Relaxed structures from a DFT study of Sb substituting for Si at the (113) twin boundary in C54 TiSi2

They can include metastable forms and reference structures, such as a clean host or a free molecule. Learned potentials proposed many of the starting structures, and made any amorphous part.

A periodic cell (SbSi95Ti48), relaxed in r2SCAN with the first 20 atoms held:
144
Lattice="9.5151 0 0 3.6002 7.5218 0 0 0 28.5201" pbc="T T T"
Si 4.846 6.03 0.62
Si 9.604 6.03 0.62
Si 2.332 2.714 0.798
Si 7.089 2.714 0.798
Si 7.17 7.119 0.988
Si 11.927 7.119 0.988
Ti 4.736 3.611 1.325
Ti 9.494 3.611 1.325
Ti 1.089 0.76 1.959
Ti 5.847 0.76 1.959
Si 5.851 3.106 26.731
Si 10.609 3.106 26.731
Si 4.641 5.986 26.879
Si 9.398 5.986 26.879
Ti 3.598 1.864 27.319
Ti 8.355 1.864 27.319
Si 1.187 0.91 28.019
Si 5.945 0.91 28.019
Ti 2.397 4.916 28.019
Ti 7.155 4.916 28.019
Si 2.349 4.867 2.131
Si 7.106 4.867 2.131
Si 3.525 1.892 2.76
Si 8.283 1.892 2.759
Si 4.795 5.922 3.013
Si 9.552 5.923 3.013
Si 5.93 3.071 3.505
Si 10.688 3.07 3.505
Ti 7.142 7.05 3.667
Ti 11.9 7.051 3.666
Ti 3.535 4.157 4.299
Ti 8.293 4.158 4.299
Si 1.131 0.716 4.492
Si 5.887 0.716 4.492
Si 5.934 5.314 5.12
Si 10.692 5.315 5.119
Si 3.579 1.809 5.264
Si 8.335 1.81 5.261
Si 3.603 6.423 5.833
Si 8.36 6.424 5.835
Ti 5.941 2.949 6.044
Ti 10.699 2.95 6.043
Ti 2.357 0.047 6.624
Ti 7.114 0.049 6.624
Si 3.543 4.11 6.841
Si 8.3 4.109 6.84
Si 4.711 1.195 7.418
Si 9.471 1.194 7.408
Si 5.988 5.21 7.613
Si 10.745 5.213 7.61
Si 2.412 2.308 8.164
Si 7.168 2.308 8.168
Ti 3.584 6.365 8.373
Ti 8.339 6.363 8.376
Ti 4.767 3.443 8.982
Ti 9.526 3.449 8.976
Si 7.093 0 9.167
Si 5.937 7.521 9.17
Si 2.368 4.617 9.788
Si 7.128 4.607 9.792
Si 4.797 1.074 9.936
Si 9.541 1.083 9.911
Si 4.817 5.707 10.488
Si 9.571 5.72 10.493
Ti 2.368 2.268 10.695
Ti 7.131 2.255 10.704
Ti 7.159 6.814 11.322
Ti 11.925 6.827 11.316
Si 4.754 3.437 11.548
Si 9.509 3.448 11.539
Si 1.2 0.461 12.04
Si 5.965 0.455 12.114
Si 2.537 4.417 12.412
Si 7.289 4.384 12.445
Si 3.707 1.52 12.607
Si 8.496 1.533 12.631
Ti 4.796 5.644 13.009
Ti 9.56 5.628 13.01
Ti 5.955 2.609 13.747
Ti 10.729 2.671 13.722
Si 7.265 6.507 13.758
Si 11.921 6.552 13.758
Si 3.73 1.537 14.877
Si 8.119 1.508 14.887
Sb 1.223 0.272 15.106
Si 5.991 4.815 15.072
Si 10.753 4.837 15.063
Si 5.943 0.345 15.208
Ti 3.603 3.934 15.595
Ti 8.358 3.928 15.573
Ti 7.297 6.763 16.237
Ti 11.974 6.765 16.254
Si 6.002 2.659 16.402
Si 10.773 2.736 16.414
Si 9.586 5.614 17.046
Si 4.826 5.583 17.096
Si 3.527 1.612 17.276
Si 8.319 1.605 17.281
Si 7.181 4.449 17.781
Si 2.423 4.463 17.799
Ti 5.963 0.47 17.934
Ti 1.206 0.47 17.954
Ti 4.817 3.356 18.582
Ti 9.575 3.36 18.585
Si 7.226 6.804 18.768
Si 11.974 6.812 18.777
Si 2.422 2.205 19.407
Si 7.179 2.2 19.396
Si 9.533 5.71 19.549
Si 4.774 5.703 19.571
Si 4.754 1.092 20.115
Si 9.512 1.095 20.123
Ti 2.414 4.57 20.333
Ti 7.175 4.566 20.324
Ti 6.001 7.469 20.906
Ti 10.758 7.468 20.909
Si 4.817 3.403 21.126
Si 9.573 3.408 21.126
Si 3.64 6.323 21.705
Si 8.402 6.321 21.697
Si 2.372 2.304 21.899
Si 7.129 2.305 21.894
Si 5.95 5.207 22.448
Si 10.706 5.209 22.453
Ti 4.779 1.15 22.66
Ti 9.536 1.152 22.663
Ti 3.594 4.068 23.266
Ti 8.35 4.068 23.265
Si 6.029 7.514 23.449
Si 10.786 7.516 23.451
Si 5.996 2.902 24.074
Si 10.753 2.903 24.076
Si 3.571 6.434 24.215
Si 8.328 6.435 24.212
Si 3.548 1.798 24.785
Si 8.305 1.799 24.786
Ti 6 5.25 24.981
Ti 10.758 5.25 24.983
Ti 1.198 0.698 25.589
Ti 5.955 0.698 25.589
Si 3.615 4.059 25.833
Si 8.372 4.059 25.833
Si 7.153 7.057 26.377
Si 11.91 7.057 26.377

A periodic cell (SbSi95Ti48), relaxed in r2SCAN with the first 20 atoms held:
144
Lattice="9.5151 0 0 3.6002 7.5218 0 0 0 28.5201" pbc="T T T"
Si 4.846 6.03 0.62
Si 9.604 6.03 0.62
Si 2.332 2.714 0.798
Si 7.089 2.714 0.798
Si 7.17 7.119 0.988
Si 11.927 7.119 0.988
Ti 4.736 3.611 1.325
Ti 9.494 3.611 1.325
Ti 1.089 0.76 1.959
Ti 5.847 0.76 1.959
Si 5.851 3.106 26.731
Si 10.609 3.106 26.731
Si 4.641 5.986 26.879
Si 9.398 5.986 26.879
Ti 3.598 1.864 27.319
Ti 8.355 1.864 27.319
Si 1.187 0.91 28.019
Si 5.945 0.91 28.019
Ti 2.397 4.916 28.019
Ti 7.155 4.916 28.019
Si 2.352 4.866 2.129
Si 7.108 4.866 2.13
Si 3.526 1.888 2.757
Si 8.284 1.89 2.757
Si 4.798 5.921 3.012
Si 9.553 5.922 3.01
Si 5.934 3.067 3.503
Si 10.692 3.066 3.5
Ti 7.146 7.047 3.666
Ti 11.904 7.048 3.665
Ti 3.54 4.153 4.295
Ti 8.298 4.155 4.297
Si 1.136 0.712 4.49
Si 5.893 0.712 4.49
Si 5.938 5.309 5.119
Si 10.698 5.309 5.107
Si 3.585 1.804 5.259
Si 8.343 1.807 5.259
Si 3.609 6.418 5.831
Si 8.368 6.418 5.833
Ti 5.949 2.944 6.041
Ti 10.706 2.944 6.035
Ti 2.364 0.039 6.62
Ti 7.123 0.045 6.617
Si 3.553 4.103 6.835
Si 8.308 4.103 6.839
Si 4.724 1.184 7.408
Si 9.479 1.189 7.408
Si 6.005 5.202 7.612
Si 10.737 5.209 7.586
Si 2.422 2.29 8.145
Si 7.179 2.3 8.159
Ti 3.603 6.361 8.37
Ti 8.358 6.355 8.379
Ti 4.778 3.44 8.976
Ti 9.533 3.442 8.982
Si 5.955 7.51 9.166
Si 10.709 7.509 9.162
Si 2.367 4.591 9.684
Si 7.139 4.606 9.793
Si 4.819 1.064 9.922
Si 9.57 1.071 9.924
Si 4.831 5.713 10.505
Si 9.594 5.703 10.509
Ti 2.396 2.246 10.669
Ti 7.158 2.24 10.69
Ti 7.176 6.807 11.321
Ti 11.931 6.831 11.32
Si 4.917 3.416 11.511
Si 9.433 3.432 11.552
Si 1.218 0.487 12.079
Si 5.984 0.457 12.097
Si 7.277 4.413 12.489
Si 3.765 1.493 12.596
Si 8.453 1.52 12.637
Sb 2.569 4.35 12.555
Ti 4.827 5.703 13.048
Ti 9.526 5.654 13.053
Ti 5.964 2.599 13.769
Ti 10.636 2.556 13.827
Si 7.215 6.609 13.773
Si 11.929 6.771 13.803
Si 3.496 1.496 14.868
Si 8.258 1.525 14.907
Si 6.001 4.82 15.073
Si 10.738 4.832 15.124
Si 1.186 0.402 15.313
Si 5.925 0.411 15.283
Ti 3.599 3.908 15.612
Ti 8.357 3.922 15.618
Ti 7.243 6.773 16.237
Ti 11.995 6.776 16.255
Si 5.996 2.667 16.41
Si 10.75 2.664 16.438
Si 4.812 5.632 17.041
Si 9.555 5.638 17.068
Si 3.543 1.61 17.277
Si 8.302 1.607 17.306
Si 2.411 4.458 17.796
Si 7.162 4.459 17.794
Ti 1.198 0.473 17.959
Ti 5.954 0.48 17.952
Ti 4.805 3.364 18.584
Ti 9.562 3.369 18.596
Si 7.212 6.813 18.773
Si 11.969 6.813 18.783
Si 2.416 2.208 19.404
Si 7.166 2.21 19.409
Si 4.766 5.712 19.548
Si 9.525 5.715 19.56
Si 4.742 1.099 20.123
Si 9.5 1.101 20.127
Ti 2.407 4.572 20.331
Ti 7.165 4.574 20.329
Ti 5.99 7.473 20.909
Ti 10.748 7.475 20.914
Si 4.807 3.411 21.127
Si 9.564 3.411 21.133
Si 3.637 6.325 21.701
Si 8.392 6.327 21.703
Si 2.365 2.308 21.898
Si 7.123 2.311 21.901
Si 5.942 5.212 22.451
Si 10.7 5.213 22.453
Ti 4.774 1.155 22.664
Ti 9.531 1.154 22.666
Ti 3.587 4.071 23.268
Ti 8.344 4.072 23.27
Si 6.024 7.518 23.451
Si 10.781 7.519 23.453
Si 5.99 2.906 24.076
Si 10.748 2.905 24.076
Si 3.567 6.437 24.214
Si 8.325 6.438 24.215
Si 3.544 1.801 24.787
Si 8.301 1.801 24.788
Ti 5.998 5.252 24.982
Ti 10.756 5.252 24.983
Ti 1.194 0.7 25.59
Ti 5.951 0.7 25.59
Si 3.613 4.061 25.834
Si 8.37 4.061 25.835
Si 7.151 7.058 26.379
Si 11.909 7.058 26.379

A periodic cell (SbSi95Ti48), relaxed in r2SCAN with the first 20 atoms held:
144
Lattice="9.5151 0 0 3.6002 7.5218 0 0 0 28.5201" pbc="T T T"
Si 4.846 6.03 0.62
Si 9.604 6.03 0.62
Si 2.332 2.714 0.798
Si 7.089 2.714 0.798
Si 7.17 7.119 0.988
Si 11.927 7.119 0.988
Ti 4.736 3.611 1.325
Ti 9.494 3.611 1.325
Ti 1.089 0.76 1.959
Ti 5.847 0.76 1.959
Si 5.851 3.106 26.731
Si 10.609 3.106 26.731
Si 4.641 5.986 26.879
Si 9.398 5.986 26.879
Ti 3.598 1.864 27.319
Ti 8.355 1.864 27.319
Si 1.187 0.91 28.019
Si 5.945 0.91 28.019
Ti 2.397 4.916 28.019
Ti 7.155 4.916 28.019
Si 2.35 4.866 2.13
Si 7.108 4.866 2.129
Si 3.526 1.886 2.756
Si 8.283 1.886 2.753
Si 4.796 5.919 3.011
Si 9.554 5.919 3.011
Si 5.934 3.064 3.5
Si 10.692 3.064 3.5
Ti 7.144 7.045 3.665
Ti 11.902 7.046 3.665
Ti 3.539 4.149 4.294
Ti 8.297 4.15 4.294
Si 1.135 0.708 4.488
Si 5.888 0.708 4.488
Si 5.939 5.305 5.114
Si 10.695 5.306 5.113
Si 3.581 1.8 5.258
Si 8.335 1.802 5.252
Si 3.61 6.409 5.827
Si 8.367 6.41 5.829
Ti 5.945 2.938 6.035
Ti 10.706 2.941 6.035
Ti 2.362 0.033 6.62
Ti 7.12 0.033 6.612
Si 3.549 4.097 6.836
Si 8.309 4.095 6.834
Si 4.718 1.175 7.399
Si 9.482 1.173 7.378
Si 5.997 5.194 7.603
Si 10.757 5.195 7.604
Si 7.177 2.287 8.143
Si 2.418 2.292 8.152
Ti 3.595 6.349 8.37
Ti 8.351 6.345 8.371
Ti 4.776 3.421 8.97
Ti 9.533 3.432 8.976
Si 5.94 7.503 9.167
Si 10.692 7.495 9.153
Si 9.505 1.061 9.85
Si 2.379 4.6 9.784
Si 7.139 4.591 9.777
Si 4.811 1.049 9.912
Si 4.842 5.639 10.471
Si 9.587 5.688 10.491
Ti 7.129 2.241 10.664
Ti 2.415 2.259 10.678
Ti 7.207 6.779 11.309
Ti 11.902 6.809 11.32
Si 4.767 3.42 11.534
Si 9.512 3.426 11.553
Si 5.994 0.427 12.082
Sb 1.218 0.455 12.259
Si 2.527 4.374 12.428
Si 7.293 4.368 12.44
Si 3.851 1.5 12.599
Si 8.31 1.6 12.666
Ti 4.796 5.509 13.047
Ti 9.559 5.622 13.016
Ti 5.97 2.586 13.77
Ti 10.678 2.683 13.835
Si 7.229 6.499 13.779
Si 11.979 6.518 13.784
Si 3.518 1.495 14.864
Si 8.284 1.479 14.918
Si 6.008 4.792 15.105
Si 10.743 4.856 15.11
Si 5.948 0.406 15.309
Si 1.2 0.485 15.368
Ti 3.597 3.926 15.587
Ti 8.369 3.917 15.615
Ti 7.232 6.78 16.237
Ti 12.016 6.785 16.256
Si 6.003 2.652 16.416
Si 10.752 2.701 16.452
Si 4.816 5.635 17.054
Si 9.56 5.65 17.057
Si 3.555 1.616 17.28
Si 8.31 1.617 17.314
Si 2.423 4.473 17.796
Si 7.168 4.466 17.791
Ti 1.205 0.485 17.976
Ti 5.961 0.485 17.965
Ti 4.815 3.373 18.588
Ti 9.569 3.381 18.603
Si 7.219 6.82 18.774
Si 11.975 6.823 18.785
Si 2.423 2.221 19.405
Si 7.172 2.217 19.416
Si 4.771 5.716 19.557
Si 9.53 5.725 19.559
Si 4.747 1.107 20.128
Si 9.504 1.11 20.133
Ti 2.411 4.58 20.333
Ti 7.169 4.581 20.331
Ti 5.994 7.48 20.91
Ti 10.752 7.481 20.916
Si 4.809 3.417 21.13
Si 9.568 3.419 21.138
Si 3.64 6.331 21.704
Si 8.396 6.333 21.704
Si 2.368 2.315 21.9
Si 7.127 2.315 21.905
Si 5.946 5.216 22.453
Si 10.703 5.218 22.455
Ti 4.776 1.16 22.667
Ti 9.534 1.159 22.669
Ti 3.59 4.075 23.27
Ti 8.347 4.077 23.272
Si 2.426 0 23.451
Si 7.183 0.001 23.455
Si 5.991 2.909 24.079
Si 10.75 2.91 24.077
Si 3.569 6.44 24.216
Si 8.326 6.441 24.216
Si 3.546 1.803 24.788
Si 8.304 1.804 24.79
Ti 6 5.255 24.983
Ti 10.757 5.255 24.984
Ti 1.195 0.701 25.59
Ti 5.953 0.702 25.591
Si 3.613 4.062 25.835
Si 8.37 4.062 25.836
Si 7.151 7.059 26.38
Si 11.909 7.059 26.381

A periodic cell (SbSi95Ti48), relaxed in r2SCAN with the first 20 atoms held:
144
Lattice="9.5151 0 0 3.6002 7.5218 0 0 0 28.5201" pbc="T T T"
Si 4.846 6.03 0.62
Si 9.604 6.03 0.62
Si 2.332 2.714 0.798
Si 7.089 2.714 0.798
Si 7.17 7.119 0.988
Si 11.927 7.119 0.988
Ti 4.736 3.611 1.325
Ti 9.494 3.611 1.325
Ti 1.089 0.76 1.959
Ti 5.847 0.76 1.959
Si 5.851 3.106 26.731
Si 10.609 3.106 26.731
Si 4.641 5.986 26.879
Si 9.398 5.986 26.879
Ti 3.598 1.864 27.319
Ti 8.355 1.864 27.319
Si 1.187 0.91 28.019
Si 5.945 0.91 28.019
Ti 2.397 4.916 28.019
Ti 7.155 4.916 28.019
Si 2.354 4.869 2.13
Si 7.111 4.869 2.129
Si 3.527 1.896 2.761
Si 8.285 1.896 2.76
Si 4.801 5.928 3.013
Si 9.558 5.928 3.013
Si 5.936 3.076 3.503
Si 10.693 3.076 3.504
Ti 7.151 7.056 3.664
Ti 11.908 7.056 3.664
Ti 3.542 4.163 4.297
Ti 8.3 4.165 4.296
Si 1.143 0.723 4.491
Si 5.899 0.724 4.491
Si 5.946 5.323 5.117
Si 10.701 5.323 5.118
Si 3.595 1.816 5.263
Si 8.348 1.82 5.26
Si 3.615 6.434 5.828
Si 8.372 6.436 5.832
Ti 5.955 2.961 6.043
Ti 10.715 2.959 6.044
Ti 2.371 0.062 6.626
Ti 7.128 0.061 6.622
Si 3.557 4.121 6.836
Si 8.321 4.122 6.833
Si 4.73 1.209 7.423
Si 9.488 1.208 7.409
Si 6.006 5.233 7.608
Si 10.765 5.227 7.611
Si 2.428 2.326 8.177
Si 7.19 2.327 8.162
Ti 3.603 6.382 8.362
Ti 8.364 6.381 8.372
Ti 4.793 3.463 8.96
Ti 9.545 3.465 8.971
Si 2.382 0.023 9.174
Si 7.11 0.025 9.163
Si 2.397 4.615 9.787
Si 7.157 4.633 9.777
Si 9.578 1.098 9.917
Si 4.819 1.1 9.95
Si 9.599 5.741 10.48
Si 4.833 5.759 10.46
Ti 2.416 2.27 10.723
Ti 7.163 2.285 10.695
Ti 11.95 6.843 11.307
Ti 7.177 6.884 11.384
Si 4.848 3.515 11.483
Si 9.541 3.458 11.518
Si 1.159 0.469 12.09
Si 6.043 0.48 12.074
Si 2.565 4.442 12.447
Si 7.34 4.463 12.379
Si 8.496 1.547 12.639
Ti 4.847 5.632 12.943
Ti 9.619 5.667 12.981
Sb 3.696 1.727 13.095
Ti 6.135 2.686 13.743
Ti 10.613 2.73 13.743
Si 12.022 6.618 13.761
Si 7.357 6.487 13.859
Si 8.24 1.49 14.913
Si 10.772 4.88 15.043
Si 5.928 4.839 15.061
Si 4.615 7.017 15.095
Si 5.916 0.407 15.251
Si 2.462 1.287 15.419
Ti 3.559 3.795 15.519
Ti 8.316 3.967 15.54
Ti 7.228 6.706 16.328
Ti 11.885 6.779 16.276
Si 5.956 2.632 16.373
Si 10.537 2.81 16.415
Si 4.738 5.519 17.083
Si 9.556 5.6 17.051
Si 3.68 1.546 17.338
Si 8.286 1.586 17.309
Si 2.385 4.408 17.765
Si 7.131 4.416 17.784
Ti 1.18 0.433 17.879
Ti 5.952 0.439 17.952
Ti 4.795 3.346 18.594
Ti 9.534 3.349 18.609
Si 7.192 6.771 18.81
Si 11.955 6.773 18.786
Si 2.397 2.179 19.362
Si 7.15 2.183 19.414
Si 4.746 5.695 19.574
Si 9.51 5.696 19.555
Si 4.725 1.074 20.128
Si 9.501 1.07 20.101
Ti 2.398 4.544 20.317
Ti 7.153 4.549 20.331
Ti 5.978 7.458 20.915
Ti 10.74 7.455 20.915
Si 4.802 3.385 21.134
Si 9.562 3.389 21.135
Si 3.62 6.303 21.709
Si 8.384 6.308 21.705
Si 2.356 2.297 21.887
Si 7.115 2.292 21.904
Si 10.691 5.2 22.447
Si 5.932 5.199 22.452
Ti 4.764 1.141 22.664
Ti 9.523 1.139 22.655
Ti 3.579 4.059 23.27
Ti 8.337 4.059 23.267
Si 6.018 7.508 23.453
Si 10.776 7.506 23.452
Si 5.985 2.894 24.077
Si 10.745 2.893 24.07
Si 3.564 6.426 24.217
Si 8.32 6.427 24.216
Si 3.536 1.797 24.787
Si 8.297 1.795 24.785
Ti 5.995 5.244 24.983
Ti 10.753 5.243 24.982
Ti 1.188 0.695 25.589
Ti 5.946 0.695 25.589
Si 3.613 4.057 25.835
Si 8.371 4.056 25.833
Si 7.147 7.054 26.377
Si 11.905 7.054 26.378

A periodic cell (SbSi95Ti48), relaxed in r2SCAN with the first 20 atoms held:
144
Lattice="9.5151 0 0 3.6002 7.5218 0 0 0 28.5201" pbc="T T T"
Si 4.846 6.03 0.62
Si 9.604 6.03 0.62
Si 2.332 2.714 0.798
Si 7.089 2.714 0.798
Si 7.17 7.119 0.988
Si 11.927 7.119 0.988
Ti 4.736 3.611 1.325
Ti 9.494 3.611 1.325
Ti 1.089 0.76 1.959
Ti 5.847 0.76 1.959
Si 5.851 3.106 26.731
Si 10.609 3.106 26.731
Si 4.641 5.986 26.879
Si 9.398 5.986 26.879
Ti 3.598 1.864 27.319
Ti 8.355 1.864 27.319
Si 1.187 0.91 28.019
Si 5.945 0.91 28.019
Ti 2.397 4.916 28.019
Ti 7.155 4.916 28.019
Si 2.347 4.867 2.131
Si 7.105 4.868 2.128
Si 3.524 1.892 2.759
Si 8.282 1.89 2.755
Si 4.791 5.922 3.011
Si 9.55 5.923 3.011
Si 5.928 3.071 3.502
Si 10.687 3.07 3.504
Ti 7.139 7.051 3.665
Ti 11.897 7.051 3.665
Ti 3.533 4.157 4.299
Ti 8.29 4.16 4.294
Si 1.126 0.716 4.491
Si 5.883 0.718 4.488
Si 5.931 5.314 5.116
Si 10.688 5.314 5.117
Si 3.573 1.81 5.262
Si 8.327 1.81 5.254
Si 3.6 6.421 5.83
Si 8.358 6.427 5.83
Ti 5.934 2.95 6.04
Ti 10.693 2.951 6.043
Ti 2.352 0.048 6.623
Ti 7.108 0.051 6.618
Si 3.539 4.11 6.843
Si 8.293 4.116 6.827
Si 4.709 1.196 7.41
Si 9.461 1.19 7.392
Si 5.98 5.207 7.607
Si 10.743 5.215 7.611
Si 2.407 2.306 8.163
Si 7.158 2.322 8.163
Ti 3.582 6.363 8.37
Ti 8.336 6.368 8.374
Ti 9.512 3.446 8.945
Ti 4.757 3.454 8.993
Si 7.118 0.026 9.152
Si 5.934 7.516 9.167
Si 2.357 4.619 9.779
Si 7.092 4.631 9.783
Si 9.557 1.025 9.886
Si 4.787 1.083 9.925
Si 4.8 5.719 10.516
Si 9.564 5.863 10.51
Ti 2.389 2.257 10.699
Ti 7.094 2.265 10.703
Ti 7.144 6.835 11.328
Ti 11.914 6.787 11.326
Sb 9.495 3.444 11.619
Si 4.751 3.464 11.561
Si 1.179 0.476 12.095
Si 5.924 0.49 12.085
Si 7.097 4.495 12.498
Si 3.692 1.547 12.646
Si 2.613 4.364 12.621
Si 8.317 1.376 12.674
Ti 4.742 5.677 13.068
Ti 9.455 5.74 13.115
Ti 5.965 2.581 13.775
Si 11.921 6.58 13.785
Si 7.087 6.686 13.782
Ti 1.231 2.558 13.851
Si 3.533 1.492 14.912
Si 8.302 1.493 14.923
Si 6.035 4.811 15.056
Si 10.755 4.807 15.081
Si 1.19 0.383 15.304
Si 5.965 0.391 15.313
Ti 3.615 3.918 15.579
Ti 8.384 3.896 15.644
Ti 7.291 6.751 16.24
Ti 12.029 6.754 16.248
Si 10.779 2.65 16.447
Si 6.021 2.653 16.414
Si 4.841 5.614 17.041
Si 9.599 5.625 17.06
Si 3.575 1.584 17.308
Si 8.324 1.59 17.317
Si 2.439 4.446 17.79
Si 7.188 4.451 17.802
Ti 1.227 0.459 17.96
Ti 5.981 0.467 17.968
Ti 4.832 3.355 18.589
Ti 9.587 3.359 18.596
Si 7.239 6.8 18.781
Si 11.993 6.798 18.782
Si 2.433 2.2 19.411
Si 7.189 2.202 19.416
Si 4.789 5.704 19.549
Si 9.547 5.706 19.559
Si 4.764 1.091 20.13
Si 9.522 1.089 20.127
Ti 2.428 4.564 20.331
Ti 7.184 4.566 20.336
Ti 6.01 7.465 20.913
Ti 10.768 7.466 20.915
Si 4.824 3.405 21.131
Si 9.582 3.404 21.134
Si 3.656 6.318 21.702
Si 8.412 6.32 21.705
Si 2.381 2.301 21.902
Si 7.14 2.301 21.905
Si 5.958 5.206 22.455
Si 10.717 5.206 22.454
Ti 4.787 1.149 22.668
Ti 9.545 1.147 22.667
Ti 3.601 4.066 23.269
Ti 8.358 4.067 23.27
Si 6.035 7.513 23.454
Si 10.793 7.512 23.455
Si 6.001 2.903 24.078
Si 10.759 2.903 24.077
Si 3.576 6.432 24.215
Si 8.334 6.432 24.217
Si 3.553 1.798 24.788
Si 8.311 1.798 24.787
Ti 6.004 5.249 24.985
Ti 10.762 5.249 24.985
Ti 1.201 0.698 25.59
Ti 5.959 0.698 25.59
Si 3.617 4.059 25.835
Si 8.374 4.058 25.835
Si 7.154 7.057 26.38
Si 11.912 7.057 26.379

A periodic cell (SbSi95Ti48), relaxed in r2SCAN with the first 20 atoms held:
144
Lattice="9.5151 0 0 3.6002 7.5218 0 0 0 28.5201" pbc="T T T"
Si 4.846 6.03 0.62
Si 9.604 6.03 0.62
Si 2.332 2.714 0.798
Si 7.089 2.714 0.798
Si 7.17 7.119 0.988
Si 11.927 7.119 0.988
Ti 4.736 3.611 1.325
Ti 9.494 3.611 1.325
Ti 1.089 0.76 1.959
Ti 5.847 0.76 1.959
Si 5.851 3.106 26.731
Si 10.609 3.106 26.731
Si 4.641 5.986 26.879
Si 9.398 5.986 26.879
Ti 3.598 1.864 27.319
Ti 8.355 1.864 27.319
Si 1.187 0.91 28.019
Si 5.945 0.91 28.019
Ti 2.397 4.916 28.019
Ti 7.155 4.916 28.019
Si 2.348 4.867 2.13
Si 7.105 4.868 2.13
Si 3.524 1.893 2.759
Si 8.282 1.893 2.759
Si 4.793 5.924 3.013
Si 9.55 5.924 3.013
Si 5.928 3.073 3.504
Si 10.686 3.072 3.505
Ti 7.14 7.053 3.665
Ti 11.898 7.052 3.666
Ti 3.533 4.161 4.299
Ti 8.291 4.161 4.299
Si 1.127 0.719 4.491
Si 5.885 0.719 4.491
Si 5.931 5.319 5.12
Si 10.689 5.318 5.12
Si 3.574 1.813 5.262
Si 8.332 1.813 5.263
Si 3.599 6.428 5.835
Si 8.357 6.428 5.834
Ti 5.937 2.954 6.041
Ti 10.694 2.953 6.042
Ti 2.352 0.054 6.623
Ti 7.11 0.053 6.623
Si 3.538 4.114 6.84
Si 8.297 4.115 6.84
Si 4.708 1.201 7.412
Si 9.465 1.2 7.415
Si 5.982 5.218 7.611
Si 10.74 5.217 7.613
Si 2.405 2.314 8.165
Si 7.163 2.315 8.163
Ti 3.576 6.37 8.377
Ti 8.335 6.372 8.374
Ti 4.762 3.454 8.978
Ti 9.519 3.453 8.981
Si 2.325 0.008 9.165
Si 7.088 0.007 9.166
Si 2.361 4.617 9.789
Si 7.12 4.621 9.785
Si 4.786 1.089 9.923
Si 9.545 1.085 9.928
Si 4.809 5.72 10.497
Si 9.566 5.723 10.493
Ti 2.359 2.269 10.7
Ti 7.117 2.275 10.693
Ti 7.16 6.827 11.3
Ti 11.918 6.82 11.313
Si 4.749 3.457 11.543
Si 9.5 3.462 11.547
Si 1.202 0.466 12.101
Si 5.965 0.468 12.074
Si 7.263 4.42 12.445
Si 2.523 4.41 12.464
Si 3.718 1.534 12.606
Si 8.474 1.533 12.596
Ti 4.775 5.654 13.027
Ti 9.517 5.667 13.015
Ti 5.973 2.591 13.729
Ti 10.713 2.613 13.726
Si 7.168 6.631 13.73
Si 11.953 6.579 13.751
Si 3.494 1.506 14.873
Si 8.253 1.476 14.855
Si 6.063 4.81 14.996
Si 10.736 4.829 15.018
Si 1.197 0.33 15.158
Si 5.931 0.397 15.238
Ti 3.634 3.966 15.41
Ti 8.366 3.896 15.574
Ti 7.249 6.772 16.197
Ti 12.015 6.791 16.213
Si 10.604 2.542 16.296
Si 5.991 2.661 16.365
Si 4.911 5.659 16.954
Si 9.51 5.668 16.973
Si 8.273 1.622 17.249
Si 3.567 1.573 17.285
Sb 2.434 4.435 17.747
Si 7.173 4.449 17.762
Ti 1.209 0.476 17.918
Ti 5.965 0.477 17.93
Ti 4.867 3.337 18.579
Ti 9.55 3.345 18.564
Si 7.235 6.798 18.75
Si 11.998 6.943 18.779
Si 7.195 2.193 19.401
Si 2.439 2.135 19.457
Si 4.79 5.713 19.522
Si 9.523 5.713 19.534
Si 4.769 1.081 20.119
Si 9.544 1.112 20.136
Ti 7.177 4.564 20.311
Ti 2.427 4.561 20.381
Ti 6.016 7.454 20.908
Ti 10.766 7.461 20.911
Si 4.83 3.399 21.124
Si 9.579 3.414 21.122
Si 3.665 6.324 21.699
Si 8.411 6.309 21.697
Si 2.374 2.289 21.926
Si 7.137 2.298 21.897
Si 5.96 5.202 22.446
Si 10.707 5.21 22.465
Ti 4.786 1.144 22.661
Ti 9.541 1.15 22.669
Ti 3.599 4.066 23.263
Ti 8.356 4.062 23.266
Si 6.035 7.508 23.454
Si 10.793 7.515 23.455
Si 6 2.899 24.074
Si 10.752 2.901 24.084
Si 3.574 6.431 24.214
Si 8.333 6.429 24.214
Si 3.553 1.795 24.785
Si 8.309 1.798 24.789
Ti 6.004 5.247 24.981
Ti 10.761 5.249 24.988
Ti 1.2 0.696 25.589
Ti 5.957 0.696 25.589
Si 3.618 4.058 25.832
Si 8.374 4.058 25.835
Si 7.154 7.056 26.377
Si 11.913 7.058 26.378
